Relaxed point defects in CuLiP2N4 (P2221)

Each is one defect in a periodic cell, named by the atoms that it adds and removes. Nearby atoms may have rearranged, and its site needn't be the most stable one. Unless it was free, the lattice is the bulk crystal's, which may come from another functional.

One interstitial N atom (Cu12Li12N49P24, charge -2, atomic moments summing to 0.9 μB), loosely relaxed in r2SCAN:
97
Lattice="4.4727 -7.5297 -4.4687 4.4727 7.5297 -4.4687 4.4727 0 8.9374" pbc="T T T"
N 7.458 0.038 -6.698
P 6.719 -0.934 -5.597
Cu 8.954 0.984 -5.582
Li 6.703 2.838 -5.592
N 7.818 -1.893 -4.855
N 5.243 -3.728 -4.452
N 5.935 0.024 -4.527
N 10.426 0.008 -4.469
N 5.224 3.754 -4.45
N 7.782 1.911 -4.095
P 6.681 0.922 -3.361
P 4.455 2.82 -3.351
P 8.911 2.848 -3.36
P 4.494 -4.644 -3.327
Li 6.755 -2.772 -3.289
Cu 4.496 -0.986 -3.311
Cu 8.959 -0.946 -3.322
Li 6.701 4.702 -3.345
Cu 4.469 6.602 -3.347
N 5.624 -5.575 -2.585
N 5.582 1.891 -2.616
N 10.063 1.918 -2.604
N 8.291 -3.828 -2.32
N 7.401 -0.066 -2.331
N 11.92 -0.015 -2.264
N 3.705 3.775 -2.256
N 3.709 -3.746 -2.224
N 2.947 -0.01 -2.223
N 8.187 3.771 -2.222
N 5.582 -1.883 -1.851
N 5.591 5.639 -1.878
N 10.052 -1.9 -1.811
Cu 4.423 0.929 -1.163
Cu 8.965 1.003 -1.197
Li 6.681 2.864 -1.166
Li 6.764 -4.477 -1.095
P 8.935 -2.93 -1.127
P 4.475 -2.791 -1.117
P 11.199 -0.953 -1.108
P 2.226 -0.948 -1.088
Li 2.235 2.853 -1.107
P 4.464 4.695 -1.136
P 6.694 6.588 -1.121
P 6.827 -0.929 -0.962
N 7.607 -2.351 -0.472
N 7.792 5.63 -0.373
N 3.297 -1.924 -0.347
N 5.225 3.75 -0.074
N 5.171 -3.76 0.011
N 9.742 -3.839 -0.017
N 8.007 -0.107 0.012
N 1.482 0.019 0.019
N 5.729 -0.029 -0.022
N 10.602 0.067 -0.035
N 9.727 3.839 0.011
N 3.322 1.912 0.33
N 7.724 2.187 0.346
N 7.809 -5.614 0.373
P 6.852 0.828 0.927
P 6.708 -6.571 1.107
P 8.956 -4.703 1.119
Li 11.184 -2.864 1.082
P 2.24 0.991 1.119
P 11.215 0.999 1.1
P 4.541 2.766 1.053
P 8.932 2.899 1.094
Li 6.704 4.601 1.108
Li 6.668 -2.882 1.154
Cu 4.409 -0.941 1.155
Cu 9.054 -1.039 1.258
N 5.653 1.849 1.766
N 10.07 1.934 1.819
N 8.21 -3.766 2.243
N 2.951 0.027 2.247
N 7.398 0.07 2.344
N 8.222 3.792 2.267
N 5.593 -1.887 2.608
N 10.105 -1.933 2.598
Cu 8.946 0.938 3.296
Cu 4.534 0.984 3.27
Li 6.724 2.709 3.27
Cu 8.936 -6.56 3.362
Li 6.718 -4.676 3.368
P 4.469 -2.81 3.351
P 8.943 -2.827 3.367
P 6.692 -0.921 3.365
P 8.955 4.698 3.38
N 7.81 -1.9 4.107
N 7.826 5.623 4.117
N 5.928 -0.026 4.526
N 7.853 -5.567 4.849
N 7.796 1.891 4.849
Li 6.72 -2.785 5.605
Cu 4.452 -0.947 5.603
P 6.691 0.945 5.605
N 5.598 1.906 6.362
N 5.596 -1.897 7.101

One interstitial P atom (Cu12Li12N48P25, charge +3), loosely relaxed in r2SCAN:
97
Lattice="4.4727 -7.5297 -4.4687 4.4727 7.5297 -4.4687 4.4727 0 8.9374" pbc="T T T"
N 7.45 0.003 -6.697
P 6.722 -0.947 -5.578
Cu 8.918 0.957 -5.55
Li 6.723 2.875 -5.581
N 7.812 -1.912 -4.815
N 5.207 -3.756 -4.455
N 6.004 0.02 -4.453
N 5.199 3.783 -4.482
N 10.415 0.012 -4.413
N 7.85 1.958 -4.095
P 4.426 -4.666 -3.351
Li 6.692 -2.863 -3.371
Cu 4.508 -0.972 -3.419
P 6.776 0.98 -3.374
P 4.474 2.881 -3.361
Cu 8.962 -0.966 -3.344
P 8.975 2.889 -3.346
Li 6.606 4.623 -3.338
Cu 4.454 6.588 -3.329
N 5.508 -5.603 -2.55
N 5.687 1.985 -2.629
N 10.083 1.965 -2.579
N 2.872 -0.068 -2.278
N 8.27 -3.829 -2.179
N 3.696 -3.72 -2.248
N 7.504 0.007 -2.249
N 11.915 0.034 -2.205
N 3.722 3.761 -2.22
N 8.224 3.859 -2.241
N 10.114 -1.919 -1.868
N 5.603 -1.866 -1.848
Cu 4.422 0.88 -1.765
N 5.597 5.623 -1.838
P 6.855 -1.057 -1.198
Cu 9 0.956 -1.161
Li 6.701 -4.696 -1.085
P 9.046 -2.88 -1.101
P 4.461 -2.838 -1.13
P 2.156 -0.976 -1.104
P 11.183 -0.934 -1.101
Li 2.182 2.86 -1.123
Li 6.743 2.9 -1.111
P 4.46 4.704 -1.111
P 6.663 6.587 -1.057
N 3.269 -1.964 -0.391
N 7.901 -1.975 -0.385
N 7.813 5.651 -0.339
N 9.763 -3.814 0.013
N 5.237 -3.716 -0.003
N 1.477 -0.005 0.029
N 10.425 0.015 0.014
N 5.206 3.748 0.001
N 9.736 3.823 0.03
N 6.335 -0.123 0.058
P 4.75 0.415 0.239
N 7.796 -5.59 0.395
N 3.176 1.992 0.445
N 7.903 1.976 0.366
P 8.942 -4.68 1.141
Li 6.739 -2.819 1.117
Li 11.185 -2.805 1.15
Cu 9.008 -0.974 1.128
P 7.015 0.909 1.121
P 11.183 0.967 1.13
P 4.381 2.879 1.066
Li 6.722 4.73 1.124
P 6.7 -6.544 1.154
P 2.109 0.981 1.179
P 9.015 2.902 1.156
Cu 4.121 -1.332 1.304
N 5.415 1.524 1.424
N 10.098 1.936 1.896
N 8.2 -3.731 2.231
N 8.165 3.768 2.245
N 7.571 0.038 2.329
N 2.9 0.053 2.302
N 5.612 -1.855 2.607
N 10.078 -1.895 2.63
Cu 8.931 -6.571 3.383
Li 6.726 -4.663 3.364
P 4.494 -2.797 3.401
P 8.947 -2.828 3.364
P 6.73 -0.935 3.377
Cu 9.02 1.001 3.423
P 8.902 4.713 3.361
Cu 4.385 0.881 3.486
Li 6.807 2.849 3.464
N 7.807 -1.9 4.118
N 7.797 5.636 4.128
N 5.953 0.064 4.419
N 7.793 -5.607 4.837
N 7.83 1.893 4.882
Li 6.716 -2.769 5.608
Cu 4.449 -0.918 5.596
P 6.658 0.975 5.584
N 5.579 1.904 6.361
N 5.538 -1.893 7.064

One interstitial P atom (Cu12Li12N48P25, charge +2, atomic moments summing to 0.8 μB), loosely relaxed in r2SCAN:
97
Lattice="4.4727 -7.5297 -4.4687 4.4727 7.5297 -4.4687 4.4727 0 8.9374" pbc="T T T"
N 7.447 -0.003 -6.7
P 6.719 -0.955 -5.581
Li 6.727 2.888 -5.577
Cu 8.918 0.954 -5.549
N 7.804 -1.924 -4.82
N 5.206 -3.762 -4.458
N 6.006 0.012 -4.458
N 5.198 3.799 -4.492
N 10.404 0.004 -4.395
N 7.857 1.951 -4.107
Li 6.696 -2.867 -3.365
Cu 4.509 -0.969 -3.402
P 6.773 0.98 -3.382
P 4.476 2.877 -3.38
P 4.427 -4.667 -3.346
Cu 8.949 -0.974 -3.339
P 8.97 2.883 -3.342
Li 6.622 4.629 -3.333
Cu 4.461 6.587 -3.332
N 5.686 1.995 -2.67
N 10.086 1.965 -2.578
N 5.501 -5.605 -2.542
N 2.879 -0.06 -2.292
N 7.498 0.016 -2.25
N 8.278 -3.817 -2.186
N 3.704 -3.713 -2.247
N 11.917 0.04 -2.204
N 3.722 3.754 -2.23
N 8.215 3.823 -2.222
N 10.127 -1.921 -1.872
N 5.615 -1.868 -1.838
N 5.59 5.62 -1.836
Cu 4.434 0.903 -1.744
P 6.858 -1.042 -1.179
Cu 9 0.963 -1.155
Li 6.702 -4.687 -1.088
P 9.055 -2.88 -1.107
P 4.461 -2.824 -1.12
P 2.167 -0.964 -1.113
P 11.186 -0.928 -1.103
Li 2.191 2.84 -1.118
Li 6.727 2.855 -1.11
P 4.456 4.696 -1.117
P 6.653 6.585 -1.048
N 3.262 -1.962 -0.392
N 7.917 -1.978 -0.393
N 7.804 5.64 -0.338
N 9.768 -3.816 0.009
N 5.231 -3.712 0.007
N 1.484 0.006 0.025
N 10.428 0.016 0.015
N 5.204 3.747 -0.007
N 9.736 3.82 0.036
N 6.347 -0.164 0.093
P 4.75 0.439 0.228
N 7.795 -5.592 0.386
N 7.906 1.958 0.382
N 3.174 1.998 0.47
P 8.943 -4.685 1.131
Li 6.733 -2.794 1.111
Li 11.188 -2.813 1.143
Cu 9.005 -0.98 1.125
P 6.991 0.895 1.125
P 11.183 0.969 1.132
P 4.398 2.871 1.07
Li 6.722 4.719 1.117
P 6.699 -6.543 1.152
P 2.114 0.982 1.189
P 9.013 2.895 1.154
Cu 4.111 -1.268 1.333
N 5.439 1.567 1.465
N 10.104 1.941 1.903
N 8.202 -3.735 2.226
N 8.167 3.77 2.242
N 7.574 0.039 2.341
N 2.867 0.052 2.324
N 5.611 -1.872 2.615
N 10.076 -1.903 2.623
Cu 8.936 -6.564 3.382
Li 6.723 -4.658 3.362
P 4.489 -2.807 3.398
P 8.944 -2.83 3.363
P 6.728 -0.939 3.376
Cu 9.022 0.993 3.419
Li 6.795 2.833 3.437
P 8.903 4.724 3.353
Cu 4.385 0.878 3.455
N 7.806 -1.908 4.121
N 7.798 5.642 4.125
N 5.947 0.057 4.417
N 7.791 -5.603 4.839
N 7.819 1.904 4.86
Li 6.714 -2.764 5.612
Cu 4.442 -0.918 5.585
P 6.662 0.971 5.573
N 5.582 1.903 6.351
N 5.535 -1.879 7.059

N in place of one Li atom (Cu12Li11N49P24, charge -2), loosely relaxed in r2SCAN:
96
Lattice="4.4727 -7.5297 -4.4687 4.4727 7.5297 -4.4687 4.4727 0 8.9374" pbc="T T T"
N 7.461 0.045 -6.709
P 6.722 -0.951 -5.617
Cu 8.949 0.943 -5.552
Li 6.704 2.798 -5.548
N 5.208 -4.003 -4.919
N 7.849 -1.861 -4.913
N 5.988 0.018 -4.497
N 5.212 3.754 -4.464
N 10.443 -0.038 -4.45
N 7.819 1.895 -4.06
N 5.656 -3.271 -3.618
Cu 4.923 -1.373 -3.504
Cu 8.883 -0.978 -3.355
P 4.613 -4.498 -3.26
P 6.706 0.933 -3.34
P 4.469 2.814 -3.35
P 8.951 2.818 -3.315
Li 6.694 4.666 -3.322
Cu 4.475 6.621 -3.333
N 5.598 1.891 -2.599
N 10.1 1.895 -2.599
N 5.586 -5.665 -2.538
N 8.257 -3.745 -2.2
N 2.951 0 -2.198
N 7.432 -0.008 -2.21
N 11.956 0.025 -2.247
N 3.724 3.749 -2.244
N 8.194 3.733 -2.19
N 3.66 -3.764 -2.084
N 5.626 5.595 -1.878
N 10.099 -1.851 -1.849
N 5.508 -1.818 -1.635
Li 6.677 -4.544 -1.218
Li 2.316 2.725 -1.172
P 8.977 -2.81 -1.124
P 2.218 -0.925 -1.074
P 6.701 -0.949 -1.068
P 11.212 -0.903 -1.109
Cu 4.453 0.932 -1.097
Cu 8.945 0.943 -1.099
Li 6.694 2.811 -1.097
P 4.461 4.698 -1.125
P 6.705 6.564 -1.118
P 4.411 -2.798 -1.003
N 7.847 -1.887 -0.353
N 7.821 5.619 -0.366
N 3.269 -1.879 -0.256
N 9.749 -3.761 -0.03
N 1.475 0.045 0.02
N 6.001 0.055 0.038
N 10.503 0.089 -0.009
N 5.215 3.77 -0.006
N 9.715 3.791 0.019
N 5.201 -3.747 0.072
N 7.809 -5.647 0.289
N 3.35 1.902 0.411
N 7.832 1.942 0.39
P 8.952 -4.719 1.021
P 6.724 -6.577 1.09
Li 6.68 -2.799 1.072
Li 11.201 -2.831 1.106
Cu 4.485 -0.892 1.148
Cu 8.974 -0.88 1.06
P 6.726 0.995 1.144
P 11.243 1.049 1.131
P 4.456 2.873 1.138
P 8.964 2.867 1.138
Li 6.696 4.723 1.126
P 2.214 0.983 1.16
N 5.62 1.943 1.878
N 10.075 1.936 1.888
N 8.145 -3.745 2.045
N 2.964 -0.004 2.249
N 7.462 0.016 2.241
N 8.196 3.794 2.245
N 10.084 -1.855 2.505
N 5.601 -1.913 2.59
P 8.941 -2.857 3.145
P 6.742 -0.984 3.332
Cu 4.509 0.914 3.321
Cu 8.921 -6.499 3.411
Li 6.767 -4.671 3.359
P 4.481 -2.836 3.36
Cu 8.959 0.95 3.35
Li 6.728 2.822 3.357
P 8.949 4.712 3.371
N 7.845 -1.972 4
N 7.823 5.649 4.115
N 6.008 -0.06 4.467
N 7.825 1.871 4.843
N 7.851 -5.492 4.909
Li 6.773 -2.813 5.614
Cu 4.481 -0.953 5.584
P 6.718 0.911 5.59
N 5.578 1.869 6.255
N 5.599 -1.888 7.099

N in place of one Li atom (Cu12Li11N49P24, charge -1, atomic moments summing to 0.8 μB), loosely relaxed in r2SCAN:
96
Lattice="4.4727 -7.5297 -4.4687 4.4727 7.5297 -4.4687 4.4727 0 8.9374" pbc="T T T"
N 7.461 0.033 -6.701
P 6.741 -0.955 -5.602
Cu 8.962 0.944 -5.574
Li 6.705 2.816 -5.567
N 7.869 -1.861 -4.906
N 5.137 -3.928 -4.798
N 5.981 -0.011 -4.479
N 10.449 -0.029 -4.464
N 5.217 3.754 -4.466
N 7.817 1.895 -4.078
N 5.71 -3.211 -3.612
Cu 4.758 -1.384 -3.44
P 4.474 2.818 -3.35
P 4.585 -4.54 -3.278
Cu 8.902 -0.978 -3.35
P 6.71 0.935 -3.347
P 8.949 2.817 -3.328
Li 6.699 4.665 -3.33
Cu 4.483 6.614 -3.337
N 5.607 -5.641 -2.566
N 5.601 1.887 -2.604
N 10.096 1.895 -2.608
N 8.246 -3.754 -2.203
N 3.67 -3.735 -2.151
N 2.974 -0.018 -2.217
N 7.436 -0.006 -2.217
N 11.945 0.016 -2.243
N 8.204 3.743 -2.205
N 3.732 3.753 -2.24
N 5.638 5.598 -1.887
N 10.092 -1.868 -1.85
N 5.509 -1.803 -1.669
Li 6.701 -4.591 -1.187
Li 2.297 2.776 -1.151
P 8.966 -2.819 -1.124
P 2.222 -0.933 -1.084
P 6.71 -0.939 -1.074
P 11.203 -0.92 -1.109
Cu 4.457 0.94 -1.095
Cu 8.95 0.942 -1.106
Li 6.703 2.816 -1.105
P 4.48 4.701 -1.127
P 6.716 6.565 -1.126
P 4.424 -2.801 -1.022
N 7.835 -1.893 -0.354
N 7.831 5.624 -0.371
N 3.276 -1.896 -0.28
N 5.204 -3.76 0.043
N 9.737 -3.758 -0.016
N 1.485 0.044 0.008
N 6.001 0.049 0.036
N 10.486 0.059 -0.001
N 5.227 3.773 -0.006
N 9.717 3.783 0.013
N 7.818 -5.647 0.309
N 3.352 1.915 0.394
N 7.835 1.937 0.383
P 8.953 -4.716 1.039
P 6.721 -6.583 1.093
Li 6.675 -2.807 1.075
Li 11.213 -2.834 1.103
Cu 4.489 -0.898 1.139
Cu 8.966 -0.901 1.082
P 2.234 0.977 1.141
P 6.727 0.999 1.138
P 11.229 1.018 1.132
P 4.465 2.876 1.133
P 8.963 2.86 1.134
Li 6.704 4.724 1.122
N 5.62 1.942 1.875
N 10.079 1.929 1.884
N 8.142 -3.75 2.085
N 2.977 0 2.239
N 7.463 0.026 2.247
N 8.199 3.788 2.242
N 10.101 -1.885 2.536
N 5.619 -1.911 2.599
P 8.914 -2.819 3.143
P 6.724 -0.95 3.338
Cu 4.506 0.932 3.323
Cu 8.918 -6.52 3.397
Li 6.746 -4.705 3.367
P 4.487 -2.837 3.357
Cu 8.974 0.951 3.353
Li 6.724 2.83 3.356
P 8.95 4.706 3.367
N 7.858 -1.925 4.032
N 7.825 5.642 4.113
N 5.998 -0.034 4.479
N 7.824 1.878 4.845
N 7.851 -5.545 4.905
Li 6.721 -2.818 5.604
Cu 4.476 -0.953 5.588
P 6.721 0.929 5.6
N 5.589 1.891 6.295
N 5.6 -1.891 7.093

N in place of one Cu atom (Cu11Li12N49P24, charge -2), loosely relaxed in r2SCAN:
96
Lattice="4.4727 -7.5297 -4.4687 4.4727 7.5297 -4.4687 4.4727 0 8.9374" pbc="T T T"
N 7.585 0.09 -6.768
P 6.893 -0.897 -5.646
Cu 8.995 1.042 -5.577
Li 6.736 2.765 -5.578
N 7.945 -1.874 -4.842
N 6.179 0.035 -4.556
N 5.414 -3.844 -4.523
N 5.23 3.724 -4.476
N 10.444 0.094 -4.44
N 7.863 1.926 -4.076
P 4.555 -4.648 -3.405
Li 6.715 -2.709 -3.378
P 6.768 0.925 -3.377
P 4.498 2.778 -3.361
Li 6.693 4.72 -3.377
Cu 4.5 6.587 -3.392
Cu 9.001 -0.928 -3.328
P 8.931 2.887 -3.313
N 5.637 -5.601 -2.612
N 5.615 1.832 -2.635
N 10.082 1.998 -2.537
N 3.789 -3.752 -2.27
N 8.226 -3.734 -2.257
N 2.899 0.006 -2.252
N 7.484 -0.003 -2.22
N 11.921 0.046 -2.219
N 3.791 3.729 -2.233
N 8.064 3.736 -2.215
N 10.107 -1.883 -1.861
N 5.623 5.648 -1.878
N 5.664 -1.933 -1.833
P 2.216 -0.953 -1.16
Cu 4.444 0.862 -1.174
Li 6.702 -4.614 -1.105
P 4.501 -2.809 -1.146
P 8.976 -2.815 -1.119
P 6.724 -0.97 -1.118
P 11.203 -0.926 -1.102
Cu 8.971 0.944 -1.099
Li 6.692 2.669 -1.095
Li 2.327 2.756 -1.142
P 4.536 4.675 -1.128
P 6.673 6.628 -1.082
N 3.319 -1.916 -0.42
N 7.866 -1.883 -0.356
N 7.7 5.635 -0.294
N 9.737 -3.76 -0.032
N 5.204 -3.708 0.047
N 1.502 -0.007 0.003
N 5.955 -0.017 -0.019
N 10.484 0.027 0.016
N 5.267 3.729 -0.012
N 9.521 3.746 -0.002
N 7.794 -5.504 0.435
N 7.811 1.798 0.446
N 3.374 1.882 0.364
Cu 4.368 -0.943 1.028
Li 11.283 -2.901 1.066
P 2.244 0.96 1.113
P 11.243 1.029 1.084
P 4.487 2.828 1.111
P 8.917 2.781 1.146
P 6.706 -6.484 1.17
P 8.978 -4.604 1.153
Li 6.722 -2.7 1.194
Cu 8.972 -0.913 1.231
P 6.67 0.875 1.162
Li 6.697 4.67 1.159
N 10.144 1.963 1.82
N 5.588 1.887 1.87
N 8.34 -3.595 2.252
N 7.291 -0.136 2.271
N 2.954 0.032 2.264
N 8.166 3.704 2.277
N 10.386 -1.925 2.495
N 5.297 -1.859 2.57
Cu 8.965 -6.541 3.339
P 4.298 -2.85 3.381
P 9.251 -2.742 3.358
P 6.415 -0.998 3.393
Cu 4.354 1.048 3.364
Li 6.707 2.738 3.359
P 8.932 4.657 3.359
Li 6.802 -4.267 3.453
Cu 8.746 0.338 3.934
N 7.824 5.618 4.1
N 7.161 -2.149 4.189
N 8.541 -1.628 4.254
N 5.796 0.126 4.454
N 7.862 -5.541 4.782
N 7.804 1.875 4.848
Cu 4.439 -0.929 5.618
P 6.657 0.951 5.583
Li 6.572 -3.019 5.714
N 5.609 1.965 6.349
N 5.563 -1.928 7.076

N in place of one Cu atom (Cu11Li12N49P24, charge -1, atomic moments summing to 0.8 μB), loosely relaxed in r2SCAN:
96
Lattice="4.4727 -7.5297 -4.4687 4.4727 7.5297 -4.4687 4.4727 0 8.9374" pbc="T T T"
N 7.578 0.086 -6.761
P 6.893 -0.896 -5.64
Cu 8.991 1.032 -5.569
Li 6.741 2.782 -5.577
N 7.934 -1.875 -4.84
N 6.139 0.029 -4.556
N 5.416 -3.819 -4.489
N 5.224 3.719 -4.475
N 10.444 0.085 -4.437
N 7.852 1.917 -4.077
P 4.55 -4.654 -3.38
Li 6.741 -2.709 -3.35
P 6.752 0.924 -3.374
P 4.491 2.775 -3.361
Li 6.688 4.713 -3.373
Cu 4.5 6.584 -3.389
Cu 8.997 -0.924 -3.322
P 8.925 2.876 -3.313
N 5.634 -5.604 -2.601
N 5.603 1.826 -2.633
N 10.083 1.992 -2.539
N 3.785 -3.737 -2.269
N 2.905 -0.004 -2.257
N 8.222 -3.733 -2.248
N 7.474 -0.005 -2.221
N 11.925 0.045 -2.216
N 3.782 3.725 -2.234
N 8.07 3.732 -2.21
N 10.106 -1.884 -1.857
N 5.62 5.645 -1.877
N 5.659 -1.924 -1.825
P 2.217 -0.954 -1.151
Cu 4.444 0.868 -1.162
Li 6.7 -4.618 -1.098
P 4.5 -2.804 -1.133
P 8.976 -2.815 -1.115
P 6.725 -0.967 -1.109
P 11.206 -0.929 -1.102
Cu 8.972 0.943 -1.106
Li 2.34 2.747 -1.125
Li 6.684 2.677 -1.1
P 4.53 4.675 -1.13
P 6.671 6.62 -1.08
N 3.319 -1.913 -0.408
N 7.867 -1.882 -0.343
N 7.705 5.63 -0.293
N 9.737 -3.76 -0.024
N 1.502 -0.002 0.004
N 5.968 -0.014 0.002
N 10.486 0.028 0.018
N 5.259 3.733 -0.011
N 9.55 3.757 -0.001
N 5.199 -3.715 0.05
N 7.799 -5.514 0.435
N 7.824 1.809 0.443
N 3.372 1.883 0.373
Cu 4.369 -0.929 1.03
P 8.982 -4.62 1.145
Li 11.287 -2.898 1.061
P 2.244 0.958 1.12
P 11.243 1.028 1.088
P 4.482 2.836 1.115
P 8.929 2.794 1.147
P 6.706 -6.492 1.17
Li 6.715 -2.72 1.189
Cu 8.987 -0.931 1.195
P 6.674 0.907 1.157
Li 6.692 4.669 1.16
N 10.14 1.956 1.831
N 5.592 1.903 1.875
N 8.343 -3.619 2.26
N 7.301 -0.094 2.306
N 2.956 0.028 2.269
N 8.171 3.709 2.273
N 10.369 -1.924 2.496
N 5.3 -1.854 2.57
Cu 8.963 -6.544 3.348
P 9.285 -2.804 3.332
Li 6.79 -4.326 3.43
P 4.298 -2.855 3.384
P 6.367 -0.952 3.388
Cu 4.357 1.052 3.357
Li 6.708 2.763 3.363
P 8.935 4.658 3.36
Cu 8.755 0.333 3.719
N 7.201 -2.108 4.127
N 7.827 5.618 4.102
N 8.521 -1.628 4.208
N 5.787 0.131 4.478
N 7.862 -5.535 4.79
N 7.812 1.853 4.837
Cu 4.43 -0.944 5.629
P 6.66 0.959 5.602
Li 6.594 -2.993 5.698
N 5.619 1.971 6.361
N 5.571 -1.931 7.076

Li in place of one N atom (Cu12Li13N47P24, charge +2), loosely relaxed in r2SCAN:
96
Lattice="4.4727 -7.5297 -4.4687 4.4727 7.5297 -4.4687 4.4727 0 8.9374" pbc="T T T"
N 7.451 0.022 -6.667
Li 6.693 2.806 -5.653
P 6.699 -0.945 -5.566
Cu 8.934 1.008 -5.556
N 7.819 -1.893 -4.828
N 5.961 0.027 -4.465
N 10.439 0.032 -4.459
N 5.189 3.752 -4.525
N 5.22 -3.732 -4.442
N 7.798 1.966 -4.083
Cu 4.493 -0.943 -3.378
P 4.435 2.851 -3.381
Li 6.73 3.991 -3.404
P 4.469 -4.631 -3.31
Li 6.724 -2.821 -3.327
Cu 8.947 -0.913 -3.337
P 6.698 0.981 -3.348
P 8.974 2.851 -3.332
Cu 4.275 6.47 -3.307
N 10.097 1.921 -2.604
N 5.59 1.959 -2.618
N 5.612 -5.455 -2.457
N 3.014 -0.028 -2.333
N 3.714 3.806 -2.265
N 3.672 -3.719 -2.228
N 8.228 -3.733 -2.226
N 7.436 0.02 -2.238
N 11.951 0.027 -2.237
N 8.21 3.76 -2.213
N 5.583 -1.885 -1.857
N 10.098 -1.893 -1.852
N 5.59 5.663 -1.891
P 2.176 -1.004 -1.319
P 4.448 -2.808 -1.112
P 8.968 -2.82 -1.093
P 6.707 -0.944 -1.117
P 11.206 -0.92 -1.144
Cu 4.364 0.946 -1.115
Cu 8.966 0.925 -1.135
Li 6.714 2.808 -1.08
Li 2.238 2.916 -1.13
P 4.463 4.706 -1.123
P 6.696 6.609 -1.085
Li 6.749 -4.575 -1.043
Cu 0.647 0.624 -0.579
N 3.263 -1.88 -0.399
N 7.818 -1.891 -0.364
N 7.812 5.651 -0.389
N 9.709 -3.766 0.028
N 5.196 -3.707 0.024
N 5.952 0.029 -0.02
N 10.48 0.007 -0.001
N 5.243 3.793 -0.023
N 9.701 3.768 -0.022
N 7.829 1.891 0.34
N 7.836 -5.612 0.366
N 3.335 1.984 0.371
Li 2.115 -1.351 1.002
P 6.74 -6.556 1.132
Li 6.726 -2.812 1.137
Li 11.149 -2.806 1.098
Cu 4.494 -0.86 1.124
Cu 8.963 -0.93 1.113
P 6.716 0.969 1.1
P 11.215 0.961 1.113
P 8.947 2.832 1.081
P 4.5 2.887 1.119
Li 6.71 4.729 1.108
P 8.96 -4.701 1.152
P 2.184 1.14 1.166
N 5.606 1.921 1.844
N 10.104 1.927 1.823
N 2.921 0.032 2.192
N 7.449 0.01 2.215
N 8.156 3.736 2.193
N 8.204 -3.779 2.259
N 5.595 -1.884 2.59
N 10.076 -1.897 2.614
P 4.48 -2.82 3.347
P 6.708 -0.938 3.332
Cu 4.456 0.965 3.32
Cu 8.947 0.954 3.312
Li 6.693 2.836 3.328
P 8.93 4.662 3.276
Li 6.75 -4.755 3.362
P 8.942 -2.828 3.357
N 7.809 -1.888 4.09
N 7.872 5.662 4.061
N 5.956 0.026 4.436
N 7.794 1.926 4.807
N 7.94 -5.696 4.853
Li 6.711 -2.876 5.499
P 6.694 0.977 5.543
Cu 4.454 -0.912 5.558
N 5.606 1.864 6.388
N 5.582 -2.014 6.906

Li in place of one N atom (Cu12Li13N47P24, charge -2), loosely relaxed in r2SCAN:
96
Lattice="4.4727 -7.5297 -4.4687 4.4727 7.5297 -4.4687 4.4727 0 8.9374" pbc="T T T"
N 7.474 0.019 -6.716
Cu 8.992 0.978 -5.65
P 6.728 -0.929 -5.592
Li 6.735 2.899 -5.622
N 7.853 -1.883 -4.875
N 5.22 -3.713 -4.467
N 5.989 0.009 -4.474
N 10.465 0.009 -4.494
N 5.17 3.711 -4.528
N 7.847 1.915 -4.093
Cu 4.423 6.589 -3.492
Cu 8.954 -0.925 -3.379
P 6.722 0.967 -3.363
P 4.463 2.822 -3.365
P 9.043 2.796 -3.356
Li 6.799 4.176 -3.437
P 4.5 -4.63 -3.307
Li 6.715 -2.812 -3.346
Cu 4.286 -0.946 -3.07
N 5.662 -5.488 -2.561
N 10.113 1.842 -2.569
N 5.63 1.938 -2.623
N 8.236 -3.701 -2.251
N 11.922 -0.024 -2.264
N 3.743 -3.745 -2.195
N 7.439 0 -2.247
N 8.282 3.686 -2.208
N 3.749 3.785 -2.249
N 2.763 0.048 -2.102
N 5.638 5.671 -1.954
N 10.063 -1.862 -1.88
N 5.628 -1.947 -1.831
P 4.521 4.73 -1.163
P 6.758 6.634 -1.162
Li 6.805 -4.741 -1.146
P 8.949 -2.783 -1.12
P 6.695 -0.949 -1.127
P 11.197 -0.949 -1.137
Cu 4.336 0.789 -1.062
Cu 8.955 0.921 -1.12
Li 2.239 2.845 -1.118
Li 6.74 2.793 -1.107
P 4.512 -2.896 -0.984
P 1.492 -0.641 -1.046
N 7.829 -1.859 -0.36
N 7.814 5.607 -0.427
N 3.495 -2.189 -0.083
N 5.408 -3.937 -0.019
N 9.678 -3.718 -0.008
N 5.976 0.037 -0.02
N 10.488 0.013 -0.007
N 5.303 3.849 -0.026
N 9.705 3.76 0.021
N 7.842 1.867 0.339
N 3.411 2.056 0.345
N 7.835 -5.613 0.38
Li 2.319 -1.261 0.881
P 2.2 1.089 0.936
P 6.744 -6.59 1.109
P 8.926 -4.637 1.115
Li 6.712 -2.804 1.105
Li 11.172 -2.843 1.115
Cu 4.594 -0.988 1.094
Cu 8.959 -0.912 1.124
P 6.709 0.972 1.109
P 11.21 0.98 1.107
P 8.942 2.813 1.103
P 4.53 2.927 1.097
Li 6.739 4.762 1.104
N 5.636 1.964 1.841
N 10.084 1.9 1.856
N 8.175 -3.703 2.236
N 7.436 0.022 2.24
N 3.005 0.062 2.205
N 8.106 3.652 2.215
N 5.641 -1.917 2.635
N 10.087 -1.881 2.602
P 4.5 -2.856 3.35
Cu 4.469 0.93 3.303
P 8.889 4.625 3.269
Li 6.718 -4.682 3.361
P 8.942 -2.789 3.366
P 6.706 -0.92 3.382
Cu 8.954 0.93 3.369
Li 6.678 2.789 3.378
Cu 8.994 -6.57 3.521
N 7.84 -1.838 4.134
N 7.758 5.546 4.061
N 5.944 0.044 4.468
N 7.834 -5.569 4.845
N 7.802 1.877 4.875
Cu 4.427 -0.992 5.524
P 6.652 0.982 5.641
Li 6.742 -2.767 5.68
N 5.585 2.018 6.312
N 5.463 -2.015 6.921
